Tetragonal Zn4Hf4Bi3Sb from first principles

This crystal was derived from MgHfBi (P4/nmm; itself a constructed crystal) by replacing Mg by Zn, then replacing 25% of the Bi by Sb in an ordered pattern.

r2SCAN: meta-GGA DFT, gave the structure
HSE06: hybrid DFT, relaxed for itself
PBEsol: plane-wave DFT, relaxed for itself

Computing times, on virtual CPUs of a shared Intel Xeon server
Method | k-points | One run
r2SCAN | 6×6×6 | 5.1 min on 2 CPUs
PBEsol | 6×6×6 | 3.7 min on 2 CPUs
HSE06 | 6×6×6 | 3.8 min on 16 CPUs
One run is the wall time to compute the 12-atom cell from scratch, at fixed geometry with those k-points, plus any analysis of its bands, orbitals and charges, which differs between methods.

HSE06 tends to make a metal's bands too wide and its moments too large, so a GGA is often nearer to measurement. The density of states is a broadened average over interpolated bands, and can be 20% or more from the value at the Fermi level itself.

{"space_group": "I4mm (No. 107)", "abc_angstrom": [6.148, 6.148, 13.945], "angles": [90, 90, 90], "sites": [["Zn", "2a", 0, 0, 0.8932], ["Zn", "2a", 0, 0, 0.3859], ["Zn", "4b", 0, 0.5, 0.1115], ["Hf", "8c", 0.2499, 0.2499, 0.2489], ["Sb", "2a", 0, 0, 0.0961], ["Bi", "2a", 0, 0, 0.5896], ["Bi", "4b", 0, 0.5, 0.4084]]}

Property | Method and value
Formation energy (eV/atom) | r2SCAN gives −0.248, HSE06 gives −0.273, PBEsol gives −0.242
Volume per atom (Å³) | r2SCAN gives 21.97, HSE06 gives 22.12, PBEsol gives 21.38
Density of states within 0.4 eV of E_F (states/eV per atom) | r2SCAN gives 0.39, HSE06 gives 0.34, PBEsol gives 0.43

It has no band gap in r2SCAN, and the states at the Fermi level are mainly Hf d. It has none in HSE06 either.

At 0 K, r2SCAN finds no imaginary vibration at the zone centre. Its r2SCAN energy of mixing from ZnHfBi and ZnHfSb in the P4/nmm structure is +5 meV/atom.